Relaxed structures from a DFT study of interstitial S inside the layer in free-standing monolayer MoS2 (2H) under 4% biaxial tension

They can include metastable forms and reference structures, such as a clean host or a free molecule. Learned potentials proposed many of the starting structures, and made any amorphous part.

A slab (Mo36S73, charge +1, net moment 1 μB), relaxed in r2SCAN+rVV10:
109
Lattice="19.7951 0 0 -9.8976 17.1431 0 0 0 19" pbc="T T F"
S -7.862 15.967 7.65
S -1.651 5.005 7.914
S 4.739 16.071 7.914
S 16.668 1.805 8.041
S 3.263 1.902 8.011
S 6.607 1.911 7.975
S 9.909 1.912 7.977
S 13.231 1.903 7.984
S -0.018 2.174 7.96
S 14.864 4.733 7.984
S 4.961 4.76 7.984
S 8.261 4.761 7.976
S 11.56 4.754 7.977
S 1.669 4.886 7.969
S 3.316 7.649 7.971
S 6.613 7.611 7.976
S 9.905 7.608 7.976
S 13.196 7.605 7.977
S -3.316 7.675 7.97
S 0.013 7.715 7.964
S 4.932 10.447 7.971
S -4.936 10.462 7.97
S -1.648 10.493 7.966
S 1.637 10.484 7.965
S 8.256 10.466 7.984
S 11.546 10.465 7.975
S -6.515 13.265 7.984
S -3.254 13.307 7.959
S -0.014 13.324 7.966
S 3.224 13.275 7.964
S 6.502 13.255 7.969
S 9.881 13.364 8.01
S 8.006 16.07 7.96
S -4.847 16.152 7.983
S -1.631 16.186 7.97
S 1.594 16.178 7.97
Mo 6.648 0.001 9.495
Mo 9.885 0.001 9.495
Mo 18.548 0.72 9.493
Mo 4.953 2.847 9.496
Mo 14.9 2.826 9.494
Mo 8.259 2.86 9.495
Mo 11.567 2.853 9.495
Mo 1.668 3.025 9.495
Mo -1.597 3.25 9.494
Mo 6.614 5.711 9.496
Mo 9.91 5.707 9.495
Mo 13.21 5.699 9.495
Mo -3.309 5.791 9.495
Mo 3.321 5.766 9.496
Mo 0.004 5.854 9.495
Mo -4.956 8.582 9.495
Mo -1.651 8.619 9.495
Mo 1.661 8.612 9.495
Mo 4.958 8.566 9.496
Mo 8.258 8.559 9.495
Mo 11.549 8.56 9.495
Mo -3.284 11.424 9.495
Mo -0.007 11.433 9.495
Mo 3.27 11.399 9.495
Mo 6.566 11.384 9.495
Mo 9.909 11.429 9.496
Mo 13.22 11.384 9.495
Mo -4.864 14.236 9.495
Mo 4.831 14.213 9.495
Mo 8.114 14.185 9.495
Mo -8.108 14.282 9.496
Mo -1.638 14.275 9.495
Mo 1.609 14.263 9.495
S -8.896 16.565 9.493
Mo 6.286 16.901 9.494
Mo -6.525 17.021 9.497
Mo 3.228 17.113 9.495
S 16.667 1.806 10.948
S 3.263 1.902 10.981
S 6.607 1.91 11.015
S 9.909 1.912 11.013
S 13.231 1.903 11.006
S -0.019 2.174 11.028
S 14.865 4.733 11.006
S 4.961 4.76 11.007
S 8.261 4.76 11.015
S 11.56 4.754 11.013
S 1.668 4.885 11.021
S 3.316 7.649 11.02
S 6.613 7.611 11.015
S 9.905 7.608 11.015
S 13.196 7.605 11.013
S -3.316 7.674 11.019
S 0.012 7.715 11.026
S 4.932 10.447 11.02
S -4.936 10.462 11.019
S -1.648 10.493 11.024
S 1.636 10.484 11.026
S 8.256 10.466 11.007
S 11.547 10.465 11.015
S -6.514 13.264 11.006
S -3.254 13.307 11.03
S -0.014 13.324 11.024
S 3.223 13.275 11.026
S 6.502 13.255 11.021
S 9.881 13.364 10.981
S 8.007 16.071 11.028
S -4.846 16.151 11.007
S -1.631 16.186 11.019
S 1.594 16.178 11.019
S -1.651 5.004 11.075
S 4.739 16.071 11.075
S -7.848 15.959 11.35

A slab (Mo36S73, charge +2), relaxed in HSE06:
109
Lattice="19.6581 0 0 -9.829 17.0244 0 0 0 19" pbc="T T F"
S -7.841 15.877 7.693
S -1.639 4.97 7.923
S 4.706 15.959 7.923
S 3.25 1.924 8.016
S 6.572 1.9 7.982
S 9.843 1.899 7.989
S 13.139 1.893 7.997
S -0.017 2.165 7.974
S 4.938 4.731 7.994
S 8.209 4.729 7.986
S 11.482 4.721 7.987
S 14.76 4.699 7.997
S 1.664 4.852 7.978
S -3.294 7.621 7.983
S 3.296 7.595 7.983
S 6.571 7.556 7.984
S 9.838 7.551 7.986
S 13.106 7.551 7.989
S 0.013 7.658 7.978
S -4.907 10.393 7.983
S -1.64 10.422 7.979
S 1.625 10.411 7.977
S 4.899 10.373 7.983
S 8.201 10.382 7.994
S 11.469 10.383 7.982
S -6.486 13.178 7.995
S -3.243 13.222 7.973
S -0.017 13.234 7.979
S 3.204 13.184 7.978
S 6.459 13.158 7.978
S 9.788 13.248 8.016
S 7.946 15.957 7.974
S -4.827 16.052 7.995
S -1.625 16.077 7.983
S 1.582 16.067 7.983
S 16.567 1.785 8.053
Mo 6.597 0.01 9.499
Mo 9.816 0.002 9.499
Mo 18.416 0.717 9.5
Mo 4.933 2.832 9.499
Mo 8.205 2.842 9.499
Mo 11.489 2.833 9.5
Mo 14.794 2.808 9.5
Mo 1.674 3.01 9.499
Mo -1.586 3.233 9.5
Mo -3.285 5.748 9.5
Mo 3.302 5.723 9.499
Mo 6.575 5.675 9.499
Mo 9.845 5.665 9.5
Mo 13.119 5.658 9.5
Mo 0.009 5.805 9.5
Mo 4.928 8.504 9.499
Mo 8.202 8.493 9.499
Mo 11.47 8.498 9.499
Mo 14.735 8.523 9.5
Mo -1.641 8.558 9.5
Mo 1.65 8.552 9.5
Mo 3.248 11.319 9.5
Mo 6.524 11.303 9.5
Mo 9.843 11.336 9.499
Mo 13.118 11.306 9.499
Mo -3.268 11.35 9.499
Mo -0.009 11.355 9.499
Mo -4.847 14.148 9.499
Mo 4.807 14.114 9.5
Mo 8.06 14.07 9.499
Mo -8.08 14.172 9.499
Mo -1.635 14.179 9.499
Mo 1.597 14.167 9.5
S -8.832 16.449 9.5
Mo 6.237 16.781 9.5
Mo -6.484 16.936 9.499
Mo 3.209 16.995 9.5
S 16.567 1.785 10.946
S 3.25 1.924 10.983
S 6.572 1.9 11.016
S 9.843 1.898 11.01
S 13.139 1.892 11.003
S -0.017 2.165 11.025
S 4.938 4.731 11.005
S 8.209 4.729 11.013
S 11.482 4.721 11.012
S 14.76 4.699 11.003
S 1.664 4.851 11.021
S -3.294 7.621 11.016
S 3.296 7.595 11.016
S 6.571 7.556 11.015
S 9.838 7.551 11.013
S 13.106 7.551 11.01
S 0.013 7.658 11.022
S -4.907 10.393 11.015
S -1.641 10.422 11.02
S 1.625 10.411 11.022
S 4.899 10.373 11.016
S 8.201 10.382 11.005
S 11.47 10.383 11.016
S -6.486 13.179 11.003
S -3.243 13.222 11.026
S -0.017 13.234 11.02
S 3.204 13.184 11.022
S 6.46 13.158 11.021
S 9.788 13.248 10.983
S 7.946 15.957 11.025
S -4.827 16.052 11.003
S -1.625 16.077 11.015
S 1.582 16.067 11.016
S -1.639 4.97 11.076
S 4.706 15.959 11.076
S -7.838 15.875 11.307

A slab (Mo36S73, charge +1, net moment 1 μB), relaxed in HSE06:
109
Lattice="19.6581 0 0 -9.829 17.0244 0 0 0 19" pbc="T T F"
S -7.807 15.836 7.672
S -1.638 4.989 7.929
S 4.712 15.961 7.925
S 3.232 1.867 8.035
S 6.555 1.895 7.988
S 9.839 1.896 7.99
S 13.141 1.892 7.998
S -0.03 2.171 7.98
S 4.917 4.725 7.997
S 8.198 4.722 7.988
S 11.477 4.717 7.989
S 14.761 4.702 7.997
S 1.653 4.881 7.974
S 9.833 7.546 7.987
S 13.104 7.549 7.991
S -3.293 7.629 7.983
S 3.295 7.609 7.983
S 6.564 7.552 7.988
S 0.012 7.682 7.975
S -4.902 10.39 7.983
S -1.634 10.43 7.978
S 1.63 10.423 7.976
S 4.901 10.38 7.982
S 8.201 10.381 7.996
S 11.47 10.38 7.984
S -6.474 13.169 7.998
S -3.226 13.212 7.971
S -0.007 13.237 7.977
S 3.209 13.189 7.977
S 6.462 13.16 7.98
S 9.794 13.249 8.017
S 7.953 15.949 7.976
S -4.799 16.023 7.99
S -1.615 16.073 7.983
S 1.588 16.068 7.983
S 16.564 1.791 8.055
Mo 9.821 0 9.499
Mo 18.423 0.723 9.499
Mo 4.913 2.825 9.499
Mo 8.198 2.835 9.499
Mo 11.486 2.831 9.5
Mo 14.798 2.809 9.499
Mo 1.651 3.042 9.499
Mo -1.588 3.241 9.499
Mo 3.296 5.74 9.499
Mo 6.561 5.667 9.499
Mo 9.838 5.661 9.499
Mo 13.117 5.656 9.5
Mo -3.289 5.76 9.5
Mo 0 5.84 9.5
Mo -4.923 8.525 9.5
Mo 4.927 8.514 9.499
Mo 8.199 8.489 9.499
Mo 11.467 8.493 9.499
Mo -1.639 8.573 9.5
Mo 1.65 8.567 9.5
Mo -3.26 11.348 9.499
Mo 3.253 11.328 9.5
Mo 6.525 11.305 9.499
Mo 9.845 11.336 9.499
Mo 13.125 11.299 9.499
Mo -0.002 11.363 9.5
Mo -4.824 14.13 9.499
Mo 4.809 14.117 9.499
Mo 8.066 14.071 9.499
Mo -8.068 14.172 9.498
Mo -1.622 14.176 9.499
Mo 1.604 14.17 9.5
S -8.812 16.452 9.495
Mo 6.249 16.784 9.499
Mo -6.46 16.874 9.499
Mo -3.226 17.019 9.499
Mo 3.212 16.996 9.5
S 16.565 1.791 10.943
S 3.232 1.867 10.963
S 6.555 1.894 11.01
S 9.839 1.896 11.009
S 13.141 1.892 11.001
S -0.03 2.169 11.018
S 4.917 4.725 11.001
S 8.198 4.721 11.01
S 11.477 4.717 11.01
S 14.761 4.702 11.002
S 1.653 4.881 11.025
S 9.833 7.546 11.012
S 13.104 7.549 11.008
S -3.293 7.629 11.016
S 3.295 7.609 11.016
S 6.564 7.552 11.011
S 0.012 7.681 11.025
S -4.903 10.391 11.016
S -1.634 10.43 11.021
S 1.63 10.423 11.023
S 4.902 10.38 11.017
S 8.201 10.381 11.003
S 11.47 10.381 11.014
S -6.474 13.17 10.999
S -3.226 13.213 11.028
S -0.007 13.237 11.022
S 3.209 13.19 11.022
S 6.463 13.16 11.019
S 9.795 13.25 10.981
S 7.954 15.95 11.021
S -4.8 16.023 11.008
S -1.615 16.073 11.016
S 1.588 16.068 11.016
S -1.638 4.988 11.07
S 4.713 15.961 11.074
S -7.802 15.834 11.328

A slab (Mo36S73), relaxed in HSE06:
109
Lattice="19.6581 0 0 -9.829 17.0244 0 0 0 19" pbc="T T F"
S 9.829 1.889 7.842
S 8.189 4.73 7.842
S 11.469 4.73 7.842
S 3.267 1.922 7.935
S 6.554 1.892 7.865
S 13.104 1.892 7.865
S 16.391 1.922 7.934
S -1.631 4.736 7.914
S 1.631 4.736 7.915
S 4.907 4.747 7.861
S 14.751 4.746 7.861
S -3.266 7.573 7.875
S 0 7.57 7.883
S 3.266 7.573 7.875
S 6.534 7.564 7.861
S 9.829 7.565 7.865
S 13.124 7.564 7.861
S -4.905 10.406 7.915
S -1.635 10.402 7.883
S 1.635 10.402 7.883
S 4.905 10.406 7.915
S 8.16 10.396 7.935
S 11.498 10.396 7.935
S -3.274 13.231 7.914
S 0 13.228 7.875
S 3.274 13.231 7.914
S -4.892 16.055 7.934
S -1.626 16.063 7.861
S 1.627 16.063 7.861
S 4.893 16.055 7.934
S 0 1.91 8.002
S -6.537 13.232 8.003
S 6.537 13.232 8.002
S 9.829 13.231 8.215
S -8.181 16.084 8.215
S 8.182 16.084 8.214
Mo 6.603 -0.001 9.387
Mo 9.829 0 9.363
Mo 13.056 -0.001 9.387
Mo 8.2 2.842 9.354
Mo 11.458 2.842 9.354
Mo 4.939 2.88 9.388
Mo 14.719 2.88 9.387
Mo -3.283 5.696 9.392
Mo 0 5.707 9.415
Mo 3.283 5.696 9.393
Mo 6.553 5.675 9.363
Mo 9.829 5.664 9.354
Mo 13.105 5.674 9.363
Mo -4.899 8.495 9.393
Mo -1.632 8.515 9.393
Mo 1.632 8.515 9.393
Mo 4.899 8.496 9.393
Mo 8.166 8.47 9.388
Mo 11.492 8.47 9.388
Mo -3.248 11.333 9.415
Mo 0 11.343 9.393
Mo 3.248 11.333 9.414
Mo -1.616 14.182 9.392
Mo 1.616 14.182 9.392
Mo 3.42 0.082 9.484
Mo 16.239 0.083 9.483
Mo -1.636 2.9 9.478
Mo 1.636 2.9 9.478
Mo 9.829 11.185 9.484
Mo -6.498 11.32 9.478
Mo 6.498 11.32 9.478
Mo -4.861 14.154 9.478
Mo 4.862 14.154 9.478
Mo 0 0.268 9.731
Mo -7.96 14.053 9.731
Mo 7.959 14.053 9.73
S 9.829 15.133 10.534
S 6.59 1.912 10.879
S 9.829 1.9 10.864
S 13.069 1.912 10.878
S 8.199 4.724 10.865
S 11.459 4.724 10.865
S -1.658 4.81 10.938
S 1.658 4.81 10.938
S 4.938 4.759 10.893
S 14.72 4.758 10.893
S 6.539 7.531 10.893
S 9.829 7.524 10.879
S 13.119 7.531 10.893
S -3.27 7.57 10.906
S 0 7.59 10.915
S 3.27 7.57 10.906
S -4.855 10.346 10.938
S 4.855 10.346 10.938
S -1.617 10.392 10.915
S 1.618 10.392 10.915
S -3.196 13.218 10.938
S 0 13.234 10.905
S 3.197 13.218 10.938
S -1.6 16.084 10.893
S 1.601 16.084 10.892
S 3.36 1.995 10.952
S 16.298 1.995 10.951
S 8.143 10.28 10.952
S 11.515 10.279 10.952
S -4.782 16.099 10.952
S 4.783 16.099 10.951
S 0 2.146 11.121
S -6.333 13.114 11.121
S 6.333 13.115 11.121
S 9.829 12.803 11.158
S -7.81 16.297 11.158
S 7.811 16.298 11.157

A slab (Mo36S73, net moment 2 μB), relaxed in HSE06:
109
Lattice="19.6581 0 0 -9.829 17.0244 0 0 0 19" pbc="T T F"
S -7.764 15.832 7.663
S -1.633 4.975 7.929
S 4.704 15.951 7.929
S 3.239 1.866 8.039
S 6.56 1.898 7.989
S 9.843 1.898 7.99
S 13.142 1.889 7.997
S -0.009 2.156 7.986
S 4.92 4.73 7.998
S 8.202 4.728 7.989
S 11.48 4.721 7.989
S 14.764 4.698 7.997
S 1.657 4.89 7.968
S -3.291 7.62 7.983
S 3.289 7.609 7.981
S 6.563 7.56 7.989
S 9.835 7.557 7.989
S 13.106 7.551 7.99
S 0.008 7.674 7.973
S -4.896 10.384 7.983
S -1.634 10.42 7.975
S 1.62 10.414 7.975
S 4.884 10.371 7.981
S 8.192 10.398 7.998
S 11.465 10.394 7.989
S 6.422 13.144 7.968
S -6.438 13.161 7.993
S -3.212 13.204 7.968
S -0.012 13.229 7.975
S 3.187 13.18 7.973
S 9.832 13.286 8.039
S -4.788 16.019 7.993
S 7.957 15.954 7.986
S -1.612 16.072 7.983
S 1.585 16.064 7.983
S 16.564 1.786 8.057
Mo 9.822 0 9.498
Mo 18.43 0.709 9.498
Mo 4.92 2.83 9.499
Mo 8.203 2.84 9.498
Mo 11.489 2.833 9.498
Mo 14.8 2.805 9.498
Mo 1.666 3.062 9.499
Mo -1.578 3.227 9.498
Mo 3.297 5.747 9.499
Mo 6.565 5.673 9.499
Mo 9.841 5.668 9.498
Mo 13.12 5.658 9.498
Mo -3.284 5.751 9.498
Mo 0.001 5.836 9.498
Mo -4.918 8.518 9.498
Mo 4.916 8.511 9.499
Mo 8.198 8.503 9.499
Mo 11.471 8.5 9.498
Mo -1.639 8.565 9.498
Mo 1.644 8.561 9.499
Mo -6.52 11.3 9.498
Mo -3.252 11.34 9.498
Mo 3.237 11.321 9.499
Mo 6.501 11.296 9.499
Mo 9.838 11.349 9.499
Mo -0.008 11.354 9.499
Mo -4.8 14.121 9.498
Mo 4.776 14.105 9.499
Mo 8.01 14.05 9.499
Mo -8.008 14.176 9.499
Mo -1.618 14.171 9.498
Mo 1.592 14.162 9.499
S -8.809 16.436 9.497
Mo 6.245 16.777 9.498
Mo -6.452 16.872 9.499
Mo -3.218 17.021 9.498
Mo 3.207 16.993 9.498
S 16.564 1.787 10.94
S 3.239 1.866 10.959
S 6.561 1.898 11.008
S 9.843 1.898 11.007
S 13.142 1.889 11
S -0.009 2.156 11.011
S 4.92 4.73 10.999
S 8.202 4.728 11.008
S 11.48 4.721 11.008
S 14.765 4.698 10.999
S 1.657 4.89 11.03
S -3.291 7.62 11.014
S 3.289 7.609 11.016
S 6.563 7.56 11.008
S 9.836 7.557 11.008
S 13.107 7.551 11.007
S 0.008 7.674 11.024
S -4.896 10.384 11.014
S -1.634 10.42 11.022
S 1.62 10.414 11.022
S 4.884 10.371 11.016
S 8.192 10.398 10.999
S 11.465 10.394 11.008
S 6.422 13.144 11.03
S -6.438 13.161 11.004
S -3.212 13.204 11.029
S -0.012 13.229 11.022
S 3.187 13.18 11.024
S 9.832 13.286 10.959
S -4.788 16.019 11.004
S 7.958 15.954 11.011
S -1.612 16.072 11.014
S 1.585 16.064 11.014
S -1.633 4.975 11.068
S 4.704 15.952 11.068
S -7.76 15.83 11.337

A slab (Mo36S73), relaxed in HSE06:
109
Lattice="19.6581 0 0 -9.829 17.0244 0 0 0 19" pbc="T T F"
S -7.761 15.83 7.659
S -1.635 4.977 7.924
S 4.701 15.952 7.924
S 3.239 1.862 8.033
S 6.56 1.897 7.985
S 9.842 1.898 7.985
S 13.141 1.889 7.991
S -0.014 2.161 7.978
S 4.92 4.727 7.993
S 8.202 4.728 7.984
S 11.48 4.722 7.984
S 14.764 4.699 7.991
S 1.656 4.882 7.966
S -3.29 7.621 7.977
S 3.29 7.605 7.976
S 6.564 7.56 7.985
S 9.836 7.558 7.984
S 13.107 7.552 7.985
S 0.01 7.673 7.968
S -4.894 10.384 7.977
S -1.632 10.419 7.97
S 1.622 10.413 7.97
S 4.888 10.372 7.976
S 8.195 10.4 7.993
S 11.466 10.395 7.985
S 6.429 13.149 7.966
S -6.436 13.161 7.989
S -3.21 13.203 7.963
S -0.01 13.228 7.97
S 3.189 13.179 7.968
S 9.836 13.288 8.033
S -4.787 16.018 7.989
S 7.95 15.956 7.978
S -1.611 16.071 7.977
S 1.584 16.063 7.977
S 16.562 1.788 8.051
Mo 9.822 -0.001 9.493
Mo 18.429 0.71 9.492
Mo 4.918 2.827 9.494
Mo 8.203 2.84 9.493
Mo 11.489 2.833 9.493
Mo 14.8 2.805 9.492
Mo 1.66 3.047 9.494
Mo -1.581 3.227 9.493
Mo 3.296 5.742 9.494
Mo 6.565 5.672 9.494
Mo 9.841 5.668 9.493
Mo 13.12 5.658 9.493
Mo -3.285 5.753 9.493
Mo 0.001 5.835 9.493
Mo -4.917 8.519 9.493
Mo 4.918 8.51 9.494
Mo 8.199 8.504 9.494
Mo 11.471 8.501 9.493
Mo -1.638 8.564 9.493
Mo 1.645 8.559 9.493
Mo -6.517 11.3 9.493
Mo -3.25 11.339 9.493
Mo 3.239 11.32 9.493
Mo 6.505 11.299 9.494
Mo -0.006 11.353 9.493
Mo 9.84 11.352 9.494
Mo -4.798 14.12 9.494
Mo 4.776 14.106 9.493
Mo 8.02 14.063 9.494
Mo -8.006 14.177 9.496
Mo -1.616 14.17 9.493
Mo 1.593 14.161 9.493
S -8.809 16.435 9.497
Mo 6.244 16.78 9.493
Mo -6.451 16.87 9.496
Mo -3.216 17.018 9.493
Mo 3.204 16.993 9.493
S 16.562 1.788 10.934
S 3.239 1.863 10.957
S 6.56 1.896 11.003
S 9.842 1.898 11.002
S 13.142 1.889 10.994
S -0.015 2.161 11.008
S 4.92 4.728 10.995
S 8.202 4.728 11.003
S 11.48 4.722 11.002
S 14.764 4.699 10.994
S 1.655 4.883 11.021
S -3.29 7.621 11.009
S 3.29 7.605 11.011
S 6.564 7.56 11.003
S 9.836 7.558 11.003
S 13.107 7.552 11.001
S 0.01 7.673 11.018
S -4.894 10.384 11.009
S -1.632 10.419 11.016
S 1.622 10.413 11.017
S 4.888 10.372 11.011
S 8.195 10.4 10.995
S 11.467 10.395 11.003
S 6.428 13.15 11.021
S -6.435 13.16 10.999
S -3.209 13.202 11.024
S -0.01 13.228 11.016
S 3.189 13.18 11.019
S 9.835 13.288 10.957
S -4.786 16.017 11
S 7.95 15.957 11.009
S -1.61 16.071 11.01
S 1.584 16.064 11.009
S -1.635 4.977 11.062
S 4.702 15.952 11.062
S -7.748 15.823 11.341

A slab (Mo36S73, charge -1, net moment 1 μB), relaxed in r2SCAN+rVV10:
109
Lattice="19.7951 0 0 -9.8976 17.1431 0 0 0 19" pbc="T T F"
S -7.729 15.89 7.63
S -1.67 4.944 7.922
S 3.305 7.649 7.938
S -0.001 7.698 7.934
S -1.643 10.485 7.938
S 1.635 10.484 7.93
S 4.926 10.456 7.938
S -3.23 13.293 7.942
S -0.005 13.322 7.938
S 3.23 13.294 7.935
S 4.78 16.116 7.921
S 3.24 1.854 8.033
S 6.595 1.903 7.974
S 9.902 1.915 7.972
S 13.208 1.914 7.986
S 16.523 1.888 8.047
S 4.943 4.747 7.97
S 14.843 4.747 7.986
S 8.252 4.759 7.968
S 11.551 4.759 7.979
S 1.649 4.876 7.951
S 6.608 7.613 7.955
S 9.901 7.616 7.968
S 13.189 7.609 7.972
S -3.317 7.664 7.95
S -4.927 10.454 7.957
S 8.258 10.488 7.971
S 11.546 10.48 7.975
S -6.479 13.249 7.986
S 6.5 13.277 7.951
S 9.911 13.409 8.034
S -4.816 16.128 7.985
S -1.619 16.182 7.957
S 1.601 16.183 7.95
S -0.049 2.08 8.062
S 8.071 16.145 8.06
Mo 4.938 2.839 9.49
Mo 14.867 2.845 9.506
Mo 8.249 2.858 9.488
Mo 11.549 2.858 9.497
Mo 1.649 3.049 9.513
Mo -1.631 3.169 9.512
Mo 6.598 5.712 9.477
Mo 9.897 5.714 9.489
Mo 13.196 5.711 9.497
Mo -3.318 5.793 9.482
Mo -0.011 5.847 9.474
Mo 3.308 5.775 9.47
Mo -4.95 8.577 9.481
Mo -1.65 8.614 9.468
Mo 1.651 8.61 9.459
Mo 4.945 8.573 9.461
Mo 8.249 8.572 9.477
Mo 11.546 8.57 9.488
Mo -6.553 11.372 9.492
Mo -3.266 11.412 9.476
Mo -0.001 11.429 9.464
Mo 3.266 11.407 9.46
Mo 6.55 11.391 9.47
Mo 9.907 11.446 9.491
Mo -4.82 14.211 9.49
Mo 4.828 14.228 9.474
Mo 8.08 14.189 9.515
Mo -8.048 14.275 9.508
Mo -1.619 14.265 9.476
Mo 1.612 14.264 9.468
Mo -6.489 16.974 9.507
Mo 6.336 16.97 9.511
Mo -3.228 17.131 9.492
Mo -0.006 17.14 9.481
Mo 3.221 17.119 9.482
S -8.874 16.55 9.631
Mo 18.76 0.594 9.762
S 16.625 1.829 10.977
S 3.259 1.865 10.972
S 6.598 1.908 11.005
S 9.896 1.906 11.005
S 13.202 1.896 11.01
S 4.939 4.764 10.986
S 8.243 4.765 11.001
S 11.544 4.763 11.011
S 14.856 4.76 11.01
S 1.663 4.925 11.012
S -1.668 4.985 11.044
S 6.595 7.62 10.987
S 9.892 7.621 11.001
S 13.195 7.619 11.005
S -3.307 7.673 11.001
S 0.006 7.71 10.996
S 3.305 7.66 10.986
S -4.914 10.449 11.007
S -1.632 10.483 10.998
S 1.638 10.482 10.989
S 4.917 10.45 10.986
S 8.241 10.483 10.986
S 11.543 10.474 11.006
S -6.462 13.234 11.009
S 6.463 13.24 11.013
S -3.215 13.284 11.02
S 0.002 13.314 10.998
S 3.223 13.282 10.996
S 9.911 13.387 10.973
S -4.795 16.121 11.008
S 4.747 16.094 11.044
S -1.609 16.173 11.007
S 1.599 16.17 11.001
S 0 2.286 11.14
S 7.918 15.999 11.144
S -7.761 15.909 11.37

A slab (Mo36S73, charge -1, net moment 1 μB), relaxed in r2SCAN+rVV10:
109
Lattice="19.7951 0 0 -9.8976 17.1431 0 0 0 19" pbc="T T F"
S -7.566 15.796 7.616
S -0.125 2.152 7.931
S 7.97 16.175 7.931
S 3.221 1.816 8.036
S 6.59 1.893 7.984
S 9.876 1.909 7.985
S 13.146 1.921 7.987
S 16.426 1.945 8.018
S 4.93 4.723 7.992
S 1.63 4.817 7.987
S 8.228 4.765 7.985
S 11.516 4.779 7.985
S 14.807 4.797 7.987
S -1.702 4.918 7.957
S 3.313 7.616 7.983
S 6.601 7.617 7.985
S 9.885 7.634 7.985
S 13.182 7.635 7.985
S -3.3 7.656 7.974
S 0.015 7.658 7.973
S -4.883 10.429 7.974
S -1.596 10.455 7.973
S 1.675 10.461 7.976
S 4.959 10.465 7.983
S 8.272 10.511 7.992
S 11.553 10.489 7.984
S -6.4 13.19 7.989
S -3.163 13.254 7.958
S 0.045 13.298 7.973
S 3.273 13.3 7.973
S 6.54 13.322 7.987
S 9.935 13.445 8.036
S -4.725 16.09 7.989
S -1.576 16.157 7.974
S 1.617 16.172 7.974
S 4.787 16.157 7.957
Mo 19.055 0.426 9.497
Mo 4.922 2.808 9.501
Mo 1.553 2.939 9.5
Mo 8.229 2.858 9.501
Mo 11.509 2.872 9.502
Mo 14.784 2.893 9.501
Mo -1.723 3.087 9.5
Mo 3.296 5.717 9.501
Mo 6.583 5.706 9.501
Mo 9.873 5.728 9.501
Mo 13.164 5.739 9.502
Mo -3.336 5.791 9.501
Mo -0.027 5.793 9.501
Mo -4.934 8.567 9.502
Mo -1.63 8.584 9.502
Mo 1.667 8.576 9.502
Mo 4.957 8.566 9.502
Mo 8.247 8.588 9.501
Mo 11.537 8.587 9.501
Mo -6.517 11.338 9.501
Mo -3.222 11.385 9.502
Mo 0.039 11.405 9.502
Mo 3.303 11.411 9.502
Mo 6.594 11.43 9.501
Mo 9.926 11.476 9.501
Mo -7.96 14.243 9.5
Mo -4.748 14.17 9.501
Mo -1.573 14.24 9.502
Mo 1.649 14.262 9.502
Mo 4.866 14.268 9.501
Mo 8.128 14.328 9.5
S -8.772 16.493 9.495
Mo -6.418 16.914 9.5
Mo -3.18 17.117 9.501
Mo 0.011 17.132 9.502
Mo 3.214 17.136 9.501
Mo 6.361 17.091 9.5
S 3.221 1.816 10.965
S 6.589 1.893 11.019
S 9.876 1.909 11.018
S 13.147 1.921 11.016
S 16.426 1.944 10.983
S 4.93 4.723 11.01
S 1.63 4.816 11.015
S 8.228 4.765 11.018
S 11.516 4.779 11.018
S 14.807 4.796 11.016
S -1.701 4.916 11.045
S 3.313 7.615 11.02
S 6.601 7.617 11.018
S 9.885 7.634 11.018
S 13.182 7.635 11.018
S -3.3 7.656 11.03
S 0.015 7.657 11.031
S -4.883 10.429 11.03
S -1.597 10.455 11.031
S 1.676 10.461 11.028
S 4.959 10.465 11.02
S 8.272 10.512 11.01
S 11.553 10.49 11.019
S -6.401 13.191 11.013
S -3.163 13.255 11.046
S 0.045 13.298 11.031
S 3.273 13.301 11.031
S 6.541 13.323 11.015
S 9.935 13.446 10.965
S -4.727 16.09 11.013
S -1.576 16.157 11.03
S 1.617 16.172 11.03
S 4.788 16.157 11.045
S -0.125 2.149 11.067
S 7.973 16.176 11.068
S -7.568 15.798 11.384
